Relaxed structures from a DFT study of an O vacancy near the interface of amorphous SiO2 on rutile SnO2(101)

They can include metastable forms and reference structures, such as a clean host or a free molecule. Learned potentials proposed many of the starting structures, and made any amorphous part.

A reaction's end (HO179Si40Sn50, charge +1), relaxed in r2SCAN:
270
Lattice="12.4198 0 0 1.6496 10.9909 0 0 0 26.076" pbc="T T T"
O 2.329 5.267 0.002
O 5.023 1.405 0.227
O 7.299 2.331 0.228
O 8.559 7.942 0.308
O 6.013 6.506 0.416
O 2.21 0.223 0.553
Sn 0.326 1.352 0.732
O 10.806 8.82 0.703
O 13.903 10.346 0.814
Sn 1.198 6.457 1.062
Sn 6.755 0.511 1.239
Sn 10.171 6.908 1.222
Sn 6.66 8.213 1.163
Sn 3.261 9.419 1.244
Sn 3.269 1.766 1.297
Sn 8.524 3.733 1.274
Sn 5.085 5.052 1.268
Sn 11.983 10.398 1.305
O 10.914 1.296 1.841
O 11.893 6.354 2.041
O 3.855 3.541 2.056
O 6.691 4.15 2.109
O 8.998 5.54 2.079
O 2.053 7.918 2.056
O 4.863 8.598 2.114
O 7.312 10.011 2.083
O 10.153 10.903 2.141
O 1.342 2.036 2.303
O 1.607 5.223 2.916
O 6.222 1.412 3.011
O 8.695 2.764 3.001
O 11.418 3.69 3.033
O 4.408 5.868 3.021
O 9.713 7.939 3.031
O 3.511 0.78 3.09
O 6.932 7.346 3.075
O 12.214 9.478 3.093
O 2.749 10.167 3.183
Sn 10.528 2.111 3.779
Sn 3.241 4.372 3.846
Sn 12.2 5.315 3.835
Sn 6.854 3.178 3.906
Sn 8.593 6.494 3.928
Sn 5.076 7.627 3.904
Sn 1.534 8.707 3.917
Sn 10.336 9.757 3.888
Sn 6.798 10.866 3.906
Sn 1.646 0.988 3.989
O 9.353 0.574 4.685
O 12.142 1.223 4.721
O 4.977 3.496 4.706
O 7.472 4.97 4.738
O 10.317 5.718 4.724
O 12.795 7.169 4.684
O 3.202 7.847 4.734
O 8.486 10.036 4.734
O 2.204 2.83 4.763
O 5.646 9.403 4.776
O 4.647 0.743 5.731
O 7.093 2.257 5.714
O 9.938 2.921 5.655
O 12.435 4.485 5.722
O 2.823 5.169 5.714
O 5.294 6.676 5.726
O 10.589 8.841 5.72
O 1.837 0.107 5.815
O 8.102 7.324 5.754
O 13.441 9.511 5.75
Sn 8.822 1.416 6.481
Sn 5.206 2.558 6.536
Sn 10.544 4.704 6.478
Sn 12.287 7.981 6.503
Sn 12.357 0.334 6.567
Sn 1.691 3.668 6.567
Sn 6.956 5.816 6.556
Sn 3.427 6.952 6.556
Sn 8.727 9.096 6.568
Sn 5.169 10.24 6.612
O 8.671 4.989 7.337
O 10.489 0.585 7.385
O 0.553 2.134 7.396
O 3.367 2.838 7.44
O 5.825 4.333 7.422
O 11.158 6.493 7.375
O 1.557 7.205 7.396
O 4.018 8.73 7.433
O 6.869 9.405 7.422
O 9.34 10.894 7.357
O 5.456 1.578 8.335
O 8.297 2.23 8.342
O 10.774 3.759 8.305
O 2.993 0.085 8.425
O 1.177 4.504 8.382
O 3.655 6.02 8.384
O 6.49 6.686 8.379
O 8.974 8.189 8.418
O 11.8 8.845 8.362
O 1.836 10.415 8.425
Sn 8.913 4.022 9.098
Sn 7.134 0.715 9.152
Sn 3.629 1.892 9.248
Sn 12.475 2.977 9.19
Sn 5.327 5.232 9.243
Sn 1.809 6.305 9.224
Sn 10.692 7.341 9.166
Sn 7.065 8.465 9.237
Sn 12.367 10.631 9.191
Sn 3.518 9.566 9.279
O 11.327 1.422 10.045
O 7.095 4.454 10.022
O 9.592 5.795 9.981
O 1.746 2.205 10.124
O 12.385 6.598 10.107
O 2.357 8.096 10.147
O 5.206 8.73 10.098
O 7.754 10.2 10.095
O 10.509 10.928 10.068
O 4.357 3.649 10.174
O 6.493 1.627 10.874
O 11.817 3.851 10.912
O 2.077 5.225 10.944
O 3.779 0.817 10.955
O 9.09 3.148 10.953
O 4.804 6.118 11.034
O 7.332 7.449 11.019
O 10.111 8.16 11.076
O 12.568 9.704 11.056
O 2.933 10.429 11.142
Sn 7.151 3.305 11.671
Sn 8.987 6.615 11.686
Sn 10.702 2.295 11.753
Sn 5.434 0.054 11.901
Sn 1.966 1.183 11.896
Sn 12.68 5.497 11.853
Sn 10.715 9.948 11.868
Sn 3.761 4.567 11.957
Sn 5.463 7.866 12.009
Sn 1.793 8.967 11.994
H 10.99 6.033 12.378
O 12.531 1.855 12.678
O 6.277 9.488 12.713
O 9.065 10.865 12.701
O 9.676 0.875 12.85
O 3.224 2.823 12.82
O 5.792 4.293 12.811
O 8.16 5.272 12.862
O 1.288 7.071 12.885
O 3.539 8.124 12.853
O 1.04 4.256 13.228
O 7.839 2.617 13.352
O 5.257 1.263 13.484
O 10.943 3.624 13.505
Si 8.147 1.079 13.593
O 3.458 5.555 13.633
O 6.095 6.843 13.614
O 10.994 9.162 13.64
O 2.603 0.632 13.689
Si 6.687 5.387 13.713
Si 12.564 3.085 13.828
Si 2.744 6.962 13.753
O 13.589 9.623 13.792
Si 3.793 1.712 13.97
Si 10.572 4.711 14.733
Si 12.247 9.356 14.656
O 10.234 6.301 14.756
O 7.904 0.838 15.143
O 12.716 2.267 15.181
O 6.983 4.889 15.211
O 12.111 4.701 15.296
O 2.628 7.403 15.29
O 3.848 2.195 15.509
O 9.457 3.924 15.515
O 12.129 7.989 15.578
O 12.024 10.518 15.764
Si 10.869 7.136 16.073
Si 8.08 4.334 16.276
Si 7.459 1.352 16.625
Si 12.382 2.144 16.767
Si 2.707 6.864 16.813
O 5.88 1.107 16.9
O 7.656 2.934 16.91
Si 12.566 5.032 16.856
O 9.662 7.826 16.878
O 10.867 1.689 17.049
Si 4.565 2.077 16.968
O 1.521 5.786 17.03
O 4.036 5.983 17.049
Si 10.099 0.257 17.178
O 11.372 6.054 17.206
O 1.027 1.079 17.271
O 8.437 5.485 17.328
O 5.05 3.573 17.366
O 8.529 0.526 17.519
O 12.582 3.579 17.526
O 2.593 8.117 17.839
Si 8.842 6.919 17.974
O 3.51 1.502 18.057
Si 4.702 4.957 18.106
O 7.538 7.786 18.291
O 12.366 10.431 18.424
Si 2.043 0.984 18.517
O 5.053 8.25 18.507
O 5.962 5.746 18.757
Si 3.611 8.818 18.916
O 3.703 10.415 18.889
Si 6.218 7.325 19.081
O 3.739 4.566 19.336
O 9.622 6.664 19.356
O 1.441 1.911 19.709
Si 12.428 10.512 20.037
O 3.254 8.411 20.428
O 12.086 0.322 20.545
O 9.487 0.314 20.611
O 12.488 9.005 20.573
O 6.366 7.563 20.666
Si 0.356 1.731 20.917
Si 3.849 4.547 20.943
Si 9.792 6.33 20.925
O 11.665 2.903 21.183
O 9.799 4.741 21.161
O 1.383 6.861 21.348
O 2.505 3.799 21.406
O 11.21 6.87 21.423
O 7.967 9.553 21.405
O 3.905 6.062 21.472
O 5.774 1.214 21.622
O 5.119 3.742 21.587
Si 2.919 7.327 21.575
Si 12.5 7.775 21.605
O 8.63 7.007 21.811
Si 7.412 8.06 21.789
Si 10.436 3.564 22.05
Si 9.305 0.853 22.132
O 9.256 2.46 22.209
O 1.202 1.71 22.31
Si 8.074 10.885 22.322
Si 5.178 2.42 22.531
O 7.963 0.199 22.722
Si 2.269 2.861 22.691
O 10.647 0.418 22.932
O 3.045 7.947 23.038
O 3.673 2.17 23.109
O 12.548 8.339 23.118
O 6.69 8.144 23.237
O 10.84 4.128 23.538
O 7.189 10.643 23.649
O 4.675 9.85 23.682
O 1.739 3.916 23.795
O 6.116 2.474 23.873
O 2.117 10.278 23.868
Si 3.27 9.151 24.078
Si 6.184 9.451 24.095
Si 11.546 0.083 24.215
O 10.308 8.465 24.383
Si 11.957 8.438 24.599
O 11.816 1.423 25.073
Si 10.81 4.448 25.137
O 12.195 10.052 25.087
Si 1.509 4.046 25.365
Si 5.867 2.599 25.458
O 10.334 5.924 25.565
O 12.732 7.442 25.595
O 3.261 8.513 25.562
O 5.111 3.977 25.688
O 12.352 4.271 25.721
Si 9.543 9.057 25.677
O 6.255 9.309 25.674
O 9.054 10.56 25.685
O 9.816 3.422 25.936
O 1.927 2.62 26.007

A reaction's end (HO179Si40Sn50, charge +1), relaxed in r2SCAN:
270
Lattice="12.4198 0 0 1.6496 10.9909 0 0 0 26.076" pbc="T T T"
O 5.024 1.411 0.218
O 7.303 2.335 0.222
O 8.561 7.949 0.307
O 6.013 6.514 0.406
O 2.207 0.225 0.545
Sn 0.325 1.354 0.727
O 10.813 8.824 0.696
O 13.9 10.348 0.802
Sn 1.198 6.456 1.065
Sn 6.759 0.516 1.237
Sn 10.171 6.915 1.227
Sn 6.661 8.218 1.162
Sn 3.258 9.421 1.242
Sn 3.269 1.768 1.289
Sn 8.528 3.738 1.278
Sn 5.091 5.058 1.262
Sn 11.984 10.403 1.314
O 10.918 1.301 1.84
O 3.854 3.546 2.042
O 11.893 6.357 2.041
O 6.694 4.154 2.104
O 9.001 5.544 2.08
O 2.048 7.924 2.052
O 4.862 8.601 2.107
O 7.313 10.017 2.078
O 10.154 10.905 2.141
O 1.343 2.039 2.293
O 1.606 5.228 2.912
O 6.222 1.421 3.003
O 8.698 2.766 3.001
O 11.419 3.696 3.035
O 4.409 5.872 3.011
O 9.716 7.947 3.031
O 3.511 0.782 3.08
O 6.935 7.347 3.064
O 12.216 9.483 3.097
O 2.744 10.171 3.176
Sn 10.53 2.118 3.788
Sn 3.245 4.373 3.837
Sn 12.2 5.32 3.841
Sn 6.858 3.185 3.906
Sn 8.598 6.502 3.931
Sn 5.082 7.631 3.898
Sn 1.534 8.707 3.92
Sn 10.341 9.767 3.897
Sn 6.8 10.876 3.902
Sn 1.647 0.99 3.982
O 9.355 0.586 4.692
O 12.146 1.224 4.719
O 2.202 2.834 4.75
O 4.976 3.492 4.693
O 7.479 4.975 4.736
O 10.322 5.726 4.734
O 12.792 7.174 4.688
O 3.205 7.845 4.723
O 8.489 10.053 4.732
O 5.649 9.408 4.766
O 4.65 0.747 5.725
O 7.096 2.259 5.707
O 9.947 2.929 5.663
O 12.438 4.488 5.725
O 2.826 5.168 5.705
O 5.301 6.678 5.713
O 8.094 7.343 5.738
O 10.585 8.851 5.726
O 1.844 0.109 5.807
O 13.443 9.511 5.75
Sn 8.825 1.432 6.497
Sn 5.213 2.561 6.531
Sn 10.548 4.71 6.492
Sn 3.439 6.948 6.544
Sn 12.28 7.987 6.511
Sn 12.367 0.331 6.564
Sn 1.695 3.666 6.557
Sn 6.966 5.829 6.556
Sn 8.716 9.12 6.569
Sn 5.178 10.239 6.607
O 8.683 5.01 7.344
O 10.5 0.586 7.38
O 0.556 2.137 7.39
O 3.366 2.832 7.426
O 5.816 4.342 7.392
O 11.178 6.487 7.398
O 1.562 7.202 7.38
O 4.013 8.73 7.413
O 6.86 9.405 7.429
O 9.346 10.913 7.377
O 5.465 1.588 8.334
O 8.315 2.27 8.341
O 10.781 3.781 8.332
O 2.989 0.084 8.415
O 1.179 4.505 8.382
O 3.663 6.021 8.376
O 6.49 6.679 8.375
O 8.96 8.171 8.369
O 11.819 8.826 8.376
O 1.845 10.411 8.422
Sn 8.915 4.082 9.135
Sn 7.155 0.766 9.178
Sn 3.633 1.883 9.234
Sn 12.477 2.978 9.181
Sn 5.336 5.212 9.23
Sn 1.817 6.308 9.194
Sn 10.654 7.335 9.183
Sn 12.371 10.623 9.178
Sn 7.098 8.448 9.253
Sn 3.531 9.548 9.262
O 11.36 1.426 10.029
O 7.06 4.38 9.985
O 8.907 0.034 10.086
O 1.743 2.202 10.126
O 4.345 3.624 10.149
O 9.569 5.827 10.054
O 2.348 8.082 10.132
O 5.208 8.706 10.081
O 7.773 10.216 10.083
O 12.394 6.568 10.167
O 3.79 0.803 10.942
O 6.511 1.638 10.922
O 2.154 5.189 10.9
O 10.138 8.278 10.916
O 9.092 3.135 10.963
O 11.822 3.853 10.954
O 4.844 6.062 11.044
O 7.358 7.454 11.028
O 12.607 9.761 11.073
O 2.953 10.401 11.127
Sn 10.668 2.239 11.719
Sn 7.162 3.351 11.722
Sn 12.823 5.427 11.799
Sn 10.722 9.929 11.836
Sn 5.445 0.031 11.892
Sn 1.988 1.142 11.874
Sn 9.043 6.696 11.878
Sn 3.795 4.502 11.955
Sn 5.498 7.827 11.983
Sn 1.802 8.957 11.977
O 12.504 1.807 12.659
O 7.86 5.095 12.723
O 6.237 9.48 12.705
O 9.07 10.803 12.714
O 3.156 2.771 12.819
O 3.508 8.07 12.819
O 9.679 0.846 12.875
O 5.617 4.127 12.903
O 1.231 7.038 12.885
O 1.018 4.247 13.278
O 7.805 2.551 13.385
O 5.211 1.196 13.502
O 10.967 3.652 13.518
Si 8.133 1.027 13.6
O 3.373 5.497 13.612
O 5.968 6.77 13.625
O 11.045 9.127 13.638
O 2.545 0.6 13.704
Si 6.534 5.294 13.697
Si 2.723 6.927 13.734
Si 12.565 3.015 13.776
O 13.634 9.608 13.802
Si 3.753 1.665 13.973
H 10.035 6.873 13.996
Si 12.282 9.402 14.652
Si 10.626 4.682 14.757
O 10.325 6.377 14.836
O 7.893 0.769 15.155
O 12.672 2.325 15.196
O 6.898 4.885 15.222
O 2.608 7.373 15.274
O 12.1 4.802 15.385
O 3.821 2.173 15.51
O 9.416 4.023 15.476
O 12.18 8.071 15.665
O 12.043 10.578 15.746
Si 8.02 4.356 16.251
Si 10.977 7.248 16.273
Si 7.457 1.342 16.614
Si 12.377 2.17 16.786
Si 2.733 6.874 16.804
O 5.879 1.116 16.903
O 7.681 2.929 16.875
Si 12.598 5.058 16.932
Si 4.559 2.08 16.958
O 4.065 6.002 17.04
O 9.679 7.862 16.956
O 10.862 1.723 17.075
O 1.56 5.789 17.083
Si 10.101 0.283 17.179
O 1.036 1.107 17.257
O 5.052 3.579 17.344
O 8.417 5.517 17.288
O 11.434 6.117 17.335
O 8.532 0.539 17.527
O 12.576 3.595 17.567
O 2.601 8.14 17.813
Si 8.8 6.922 17.999
O 3.513 1.517 18.064
Si 4.709 4.958 18.096
O 7.508 7.805 18.286
O 12.368 10.435 18.412
Si 2.044 1 18.514
O 5.039 8.251 18.532
O 5.966 5.745 18.761
Si 3.597 8.834 18.915
O 3.696 10.43 18.875
Si 6.202 7.326 19.097
O 3.74 4.561 19.319
O 9.561 6.633 19.375
O 1.431 1.923 19.702
Si 12.427 10.515 20.031
O 3.219 8.43 20.421
O 12.088 0.325 20.534
O 9.487 0.318 20.603
O 12.484 9.005 20.559
O 6.374 7.551 20.678
Si 0.351 1.736 20.916
Si 3.847 4.552 20.929
Si 9.775 6.322 20.947
O 11.656 2.903 21.182
O 9.787 4.736 21.18
O 1.375 6.86 21.342
O 2.503 3.809 21.398
O 3.902 6.075 21.436
O 11.204 6.873 21.389
O 7.957 9.554 21.404
O 5.775 1.221 21.617
O 5.117 3.75 21.578
Si 2.909 7.333 21.567
Si 12.492 7.776 21.597
O 8.631 7.012 21.842
Si 7.41 8.063 21.806
Si 9.304 0.847 22.13
Si 10.431 3.558 22.063
O 9.251 2.455 22.215
O 1.204 1.717 22.302
Si 8.068 10.889 22.319
Si 5.179 2.428 22.526
O 7.961 0.191 22.713
Si 2.268 2.872 22.686
O 10.65 0.413 22.921
O 3.048 7.945 23.03
O 3.673 2.179 23.099
O 12.534 8.334 23.108
O 6.684 8.15 23.248
O 10.841 4.126 23.544
O 7.183 10.652 23.645
O 4.671 9.854 23.677
O 1.737 3.925 23.788
O 6.117 2.48 23.866
O 2.113 10.273 23.851
Si 3.268 9.151 24.074
Si 6.178 9.461 24.1
Si 11.546 0.079 24.21
O 10.306 8.465 24.381
Si 11.955 8.436 24.598
O 11.819 1.421 25.062
Si 10.811 4.45 25.145
O 12.195 10.049 25.076
Si 1.51 4.049 25.362
Si 5.871 2.605 25.454
O 10.336 5.927 25.568
O 12.737 7.437 25.586
O 3.258 8.516 25.557
O 5.118 3.985 25.679
O 12.354 4.269 25.721
Si 9.547 9.062 25.676
O 6.252 9.322 25.677
O 9.056 10.564 25.681
O 9.817 3.423 25.938
O 1.93 2.62 25.993
O 2.328 5.271 26.072

A reaction's end (HO179Si40Sn50, charge +1), relaxed in HSE06:
270
Lattice="12.4198 0 0 1.6496 10.9909 0 0 0 26.076" pbc="T T T"
O 2.267 5.253 0.018
O 5.003 1.413 0.274
O 7.28 2.318 0.272
O 8.562 7.946 0.357
O 6.007 6.496 0.466
O 2.192 0.219 0.591
O 10.811 8.813 0.729
Sn 0.313 1.329 0.753
O 13.887 10.335 0.847
Sn 1.178 6.458 1.08
Sn 10.163 6.901 1.246
Sn 6.649 8.209 1.178
Sn 6.746 0.504 1.269
Sn 3.244 1.768 1.323
Sn 8.514 3.728 1.304
Sn 5.097 5.04 1.31
Sn 3.247 9.41 1.259
Sn 11.976 10.387 1.341
O 10.905 1.279 1.867
O 3.835 3.542 2.075
O 6.692 4.134 2.14
O 8.988 5.534 2.096
O 11.881 6.331 2.053
O 2.035 7.914 2.067
O 4.848 8.584 2.12
O 7.286 10.016 2.095
O 10.142 10.88 2.163
O 1.323 2.011 2.32
O 1.597 5.225 2.945
O 6.226 1.397 3.041
O 8.692 2.761 3.021
O 4.407 5.856 3.044
O 3.502 0.785 3.109
O 11.414 3.679 3.073
O 6.925 7.35 3.093
O 9.712 7.925 3.054
O 12.205 9.473 3.12
O 2.742 10.154 3.2
Sn 10.524 2.103 3.798
Sn 6.853 3.166 3.929
Sn 3.231 4.368 3.861
Sn 12.194 5.307 3.852
Sn 8.587 6.488 3.939
Sn 5.07 7.624 3.913
Sn 1.529 8.699 3.932
Sn 10.328 9.749 3.905
Sn 6.789 10.861 3.92
Sn 1.637 0.979 4.001
O 9.342 0.573 4.695
O 12.135 1.208 4.732
O 4.976 3.482 4.716
O 7.465 4.968 4.746
O 10.31 5.704 4.733
O 12.787 7.17 4.694
O 3.198 7.834 4.738
O 8.478 10.018 4.741
O 2.192 2.828 4.771
O 5.63 9.405 4.777
O 4.644 0.734 5.738
O 7.091 2.257 5.73
O 9.938 2.91 5.671
O 12.432 4.488 5.735
O 2.826 5.158 5.724
O 5.293 6.679 5.731
O 10.588 8.841 5.731
O 1.828 0.107 5.822
O 8.106 7.313 5.764
O 13.442 9.501 5.761
Sn 8.822 1.408 6.487
Sn 5.202 2.553 6.54
Sn 10.541 4.699 6.481
Sn 12.287 7.976 6.508
Sn 12.351 0.328 6.572
Sn 1.688 3.663 6.57
Sn 6.953 5.811 6.556
Sn 3.427 6.947 6.557
Sn 8.731 9.085 6.572
Sn 5.16 10.239 6.609
O 8.669 4.977 7.338
O 10.486 0.57 7.385
O 0.546 2.131 7.395
O 3.366 2.826 7.436
O 5.82 4.334 7.418
O 11.149 6.496 7.37
O 1.558 7.195 7.391
O 4.011 8.732 7.427
O 6.867 9.398 7.401
O 9.334 10.891 7.351
O 5.457 1.58 8.332
O 8.303 2.216 8.344
O 10.776 3.764 8.304
O 2.995 0.077 8.42
O 1.188 4.49 8.381
O 3.656 6.025 8.381
O 6.488 6.684 8.368
O 8.974 8.191 8.426
O 11.802 8.837 8.364
O 1.83 10.416 8.424
Sn 7.135 0.704 9.14
Sn 8.918 4.013 9.089
Sn 3.631 1.889 9.239
Sn 12.479 2.972 9.183
Sn 5.329 5.232 9.231
Sn 1.81 6.302 9.216
Sn 10.704 7.332 9.164
Sn 7.043 8.478 9.205
Sn 12.365 10.624 9.189
Sn 3.51 9.566 9.268
O 11.32 1.42 10.033
O 7.105 4.451 10.009
O 9.6 5.793 9.98
O 1.752 2.193 10.112
O 12.394 6.58 10.081
O 2.356 8.1 10.137
O 5.195 8.733 10.077
O 7.74 10.204 10.069
O 10.506 10.897 10.054
O 4.36 3.655 10.155
O 3.784 0.826 10.944
O 6.5 1.619 10.852
O 9.099 3.149 10.938
O 11.838 3.835 10.9
O 2.088 5.231 10.933
O 4.811 6.119 11.013
O 7.298 7.47 10.97
O 12.569 9.696 11.049
O 10.122 8.128 11.102
O 2.937 10.426 11.135
Sn 7.159 3.286 11.64
Sn 8.921 6.637 11.625
Sn 10.715 2.3 11.737
Sn 5.436 0.053 11.88
Sn 1.973 1.181 11.88
Sn 3.773 4.574 11.935
Sn 12.702 5.488 11.851
Sn 10.723 9.942 11.859
Sn 5.451 7.876 11.984
Sn 1.8 8.964 11.985
H 11.126 6.034 12.435
O 12.539 1.85 12.662
O 6.288 9.485 12.671
O 9.073 10.866 12.668
O 9.675 0.885 12.813
O 3.265 2.833 12.794
O 5.833 4.312 12.764
O 8.204 5.31 12.846
O 3.56 8.141 12.843
O 1.334 7.077 12.866
O 1.066 4.231 13.21
O 7.84 2.612 13.319
O 5.266 1.254 13.457
O 10.961 3.621 13.487
Si 8.152 1.077 13.563
O 3.492 5.569 13.599
O 6.128 6.853 13.563
O 10.997 9.204 13.641
O 2.613 0.658 13.668
Si 6.718 5.399 13.674
Si 2.774 6.971 13.738
Si 12.576 3.08 13.811
O 13.591 9.616 13.775
Si 3.812 1.725 13.947
Si 10.596 4.72 14.705
O 10.254 6.306 14.727
Si 12.255 9.369 14.65
O 7.908 0.838 15.112
O 12.704 2.265 15.168
O 7.007 4.899 15.168
O 12.131 4.707 15.269
O 2.666 7.392 15.279
O 3.876 2.198 15.488
O 9.479 3.94 15.49
O 12.126 8 15.559
O 12.051 10.523 15.768
Si 10.872 7.137 16.046
Si 8.095 4.34 16.236
Si 7.466 1.355 16.593
Si 12.39 2.151 16.754
Si 12.571 5.04 16.83
Si 2.717 6.866 16.807
O 9.663 7.819 16.85
O 5.892 1.112 16.884
O 7.661 2.939 16.856
Si 4.575 2.077 16.955
O 1.514 5.808 17.016
O 10.884 1.686 17.059
O 4.024 5.968 17.073
Si 10.108 0.261 17.176
O 11.371 6.053 17.174
O 1.044 1.097 17.257
O 8.433 5.484 17.297
O 5.049 3.571 17.369
O 8.536 0.539 17.49
O 12.588 3.59 17.5
O 2.609 8.126 17.822
Si 8.842 6.914 17.943
O 3.519 1.496 18.037
Si 4.711 4.95 18.12
O 7.543 7.788 18.253
O 12.343 10.434 18.435
Si 2.051 0.992 18.507
O 5.066 8.269 18.489
O 5.969 5.76 18.744
Si 3.622 8.827 18.901
O 3.7 10.424 18.88
Si 6.229 7.338 19.054
O 9.608 6.649 19.328
O 3.782 4.552 19.37
O 1.444 1.922 19.696
Si 12.418 10.53 20.044
O 3.268 8.409 20.41
O 12.064 0.367 20.531
O 9.473 0.313 20.625
O 6.389 7.581 20.634
O 12.506 9.036 20.605
Si 0.356 1.761 20.904
Si 9.794 6.341 20.898
Si 3.864 4.561 20.975
O 11.674 2.938 21.19
O 9.792 4.758 21.163
O 2.514 3.822 21.432
O 1.389 6.884 21.35
O 11.222 6.879 21.362
O 7.96 9.581 21.398
O 3.908 6.08 21.484
O 5.122 3.764 21.645
Si 2.925 7.346 21.572
Si 12.499 7.784 21.607
O 5.758 1.233 21.652
O 8.649 7.044 21.785
Si 7.42 8.081 21.766
Si 10.431 3.582 22.048
Si 9.299 0.86 22.141
O 9.265 2.466 22.198
O 1.205 1.722 22.29
Si 8.065 10.899 22.331
Si 5.167 2.43 22.57
O 7.951 0.221 22.727
Si 2.263 2.869 22.699
O 10.628 0.417 22.955
O 3.047 7.976 23.029
O 3.659 2.178 23.128
O 12.514 8.304 23.134
O 6.684 8.148 23.206
O 10.803 4.143 23.544
O 4.678 9.853 23.704
O 7.192 10.632 23.658
O 1.715 3.895 23.817
O 6.093 2.468 23.918
O 2.109 10.284 23.876
Si 3.267 9.164 24.086
Si 6.188 9.437 24.091
Si 11.53 0.07 24.232
O 10.294 8.461 24.42
Si 11.942 8.425 24.619
O 11.796 1.396 25.107
Si 10.773 4.45 25.143
O 12.195 10.031 25.102
Si 1.463 4.028 25.381
Si 5.853 2.594 25.501
O 10.322 5.926 25.592
O 12.716 7.431 25.616
O 3.25 8.531 25.57
O 5.118 3.979 25.733
O 12.306 4.239 25.72
Si 9.543 9.055 25.716
O 6.274 9.266 25.664
O 9.047 10.553 25.728
O 9.761 3.44 25.937
O 1.89 2.613 26.041
